Relaxed crystal structures

CsMnVSe3 (Cmcm), relaxed in r2SCAN+rVV10:
{"group": "Cmcm", "cell": {"a": 3.901, "b": 16.075, "c": 10.02}, "sites": [["Cs", "4c", 0, 0.2514, 0.25], ["V", "4a", 0, 0, 0], ["Mn", "4c", 0, 0.531, 0.25], ["Se", "4c", 0, 0.9386, 0.25], ["Se", "8f", 0, 0.392, 0.5431]]}

MgMnVSe3 (P3m1), relaxed in r2SCAN+rVV10:
{"group": "P3m1", "cell": {"a": 3.808, "c": 9.33}, "sites": [["V", "1a", 0, 0, 0], ["Se", "1b", "1/3", "2/3", 0.1628], ["Mg", "1c", "2/3", "1/3", 0.3338], ["Se", "1a", 0, 0, 0.5039], ["Mn", "1b", "1/3", "2/3", 0.6723], ["Se", "1c", "2/3", "1/3", 0.838]]}

MgMnCrSe3 (Cm), relaxed in r2SCAN+rVV10:
{"group": "Cm", "cell": {"a": 6.716, "b": 3.771, "c": 9.37, "beta": 91.83}, "sites": [["Cr", "2a", 0, 0, 0], ["Se", "2a", 0.6412, 0, 0.1651], ["Mg", "2a", 0.3256, 0, 0.3329], ["Se", "2a", -0.0012, 0, 0.5035], ["Mn", "2a", 0.6765, 0, 0.6697], ["Se", "2a", 0.3608, 0, 0.8343]]}

MgMnVTe3 (P-6m2), relaxed in r2SCAN+rVV10:
{"group": "P-6m2", "cell": {"a": 4.174, "c": 19.348}, "sites": [["V", "2g", 0, 0, 0.0782], ["Mn", "2g", 0, 0, 0.2374], ["Mg", "2g", 0, 0, 0.4115], ["Te", "1c", "1/3", "2/3", 0], ["Te", "2i", "2/3", "1/3", 0.1543], ["Te", "2h", "1/3", "2/3", 0.3227], ["Te", "1f", "2/3", "1/3", 0.5]]}

CaMnVTe3 (P-6m2), relaxed in r2SCAN+rVV10:
{"group": "P-6m2", "cell": {"a": 4.247, "c": 20.059}, "sites": [["V", "2g", 0, 0, 0.0742], ["Mn", "2g", 0, 0, 0.225], ["Ca", "2g", 0, 0, 0.4031], ["Te", "1c", "1/3", "2/3", 0], ["Te", "2i", "2/3", "1/3", 0.1456], ["Te", "2h", "1/3", "2/3", 0.3048], ["Te", "1f", "2/3", "1/3", 0.5]]}

CsMnTiSe3 (Cmcm), relaxed in r2SCAN+rVV10:
{"group": "Cmcm", "cell": {"a": 3.882, "b": 15.987, "c": 10.228}, "sites": [["Cs", "4c", 0, 0.2547, 0.25], ["Ti", "4a", 0, 0, 0], ["Mn", "4c", 0, 0.5363, 0.25], ["Se", "4c", 0, 0.9421, 0.25], ["Se", "8f", 0, 0.3886, 0.5417]]}

MgMnVTe3 (P-6m2), relaxed in r2SCAN+rVV10:
{"group": "P-6m2", "cell": {"a": 4.17, "c": 38.685}, "sites": [["V", "2g", 0, 0, 0.0385], ["V", "2g", 0, 0, 0.1162], ["Mn", "2g", 0, 0, 0.1957], ["Mn", "2g", 0, 0, 0.2799], ["Mg", "2g", 0, 0, 0.3671], ["Mg", "2g", 0, 0, 0.4557], ["Te", "1c", "1/3", "2/3", 0], ["Te", "2i", "2/3", "1/3", 0.0772], ["Te", "2h", "1/3", "2/3", 0.1543], ["Te", "2i", "2/3", "1/3", 0.2378], ["Te", "2h", "1/3", "2/3", 0.3226], ["Te", "2i", "2/3", "1/3", 0.4113], ["Te", "1d", "1/3", "2/3", 0.5]]}

MgMnVTe3 (Pmmn), relaxed in r2SCAN:
{"group": "Pmmn", "origin": 2, "cell": {"a": 4.164, "b": 6.613, "c": 21.5}, "sites": [["V", "4e", 0.25, -0.0025, 0.0791], ["Mg", "4e", 0.25, 0.0001, 0.4138], ["Mn", "4e", 0.25, 0.0005, 0.7568], ["Te", "2a", 0.25, 0.25, 0.1881], ["Te", "2a", 0.25, 0.25, 0.5286], ["Te", "2a", 0.25, 0.25, 0.8675], ["Te", "2b", 0.25, 0.75, 0.9707], ["Te", "2b", 0.25, 0.75, 0.2986], ["Te", "2b", 0.25, 0.75, 0.6444]]}

MgMnVTe3 (Amm2), relaxed in r2SCAN:
{"group": "Amm2", "cell": {"a": 6.574, "b": 4.169, "c": 21.614}, "sites": [["V", "4c", 0.2501, 0, 0], ["Mn", "4c", 0.2487, 0, 0.3371], ["Mg", "4c", 0.2507, 0, 0.6669], ["Te", "2a", 0, 0, 0.1087], ["Te", "2a", 0, 0, 0.4474], ["Te", "2a", 0, 0, 0.7815], ["Te", "2b", 0.5, 0, 0.2248], ["Te", "2b", 0.5, 0, 0.5526], ["Te", "2b", 0.5, 0, 0.8915]]}

MgMnVTe3 (P-6c2), relaxed in r2SCAN:
{"group": "P-6c2", "cell": {"a": 7.218, "c": 6.568}, "sites": [["V", "2a", 0, 0, 0], ["Mn", "2c", "1/3", "2/3", 0], ["Mg", "2e", "2/3", "1/3", 0], ["Te", "6k", 0.3253, -0.0038, 0.25]]}

MgMnVTe3 (P-6c2), relaxed in r2SCAN+rVV10:
{"group": "P-6c2", "cell": {"a": 7.182, "c": 6.531}, "sites": [["V", "2a", 0, 0, 0], ["Mn", "2c", "1/3", "2/3", 0], ["Mg", "2e", "2/3", "1/3", 0], ["Te", "6k", 0.3253, -0.004, 0.25]]}

MgMnVTe3 (R3m), relaxed in r2SCAN+rVV10:
{"group": "R3m", "cell": {"a": 4.232, "c": 30.82}, "sites": [["Te", "3a", 0, 0, 0], ["V", "3a", 0, 0, 0.3783], ["Te", "3a", 0, 0, 0.7612], ["Mn", "3a", 0, 0, 0.4728], ["Te", "3a", 0, 0, 0.2005], ["Mg", "3a", 0, 0, 0.9125]]}
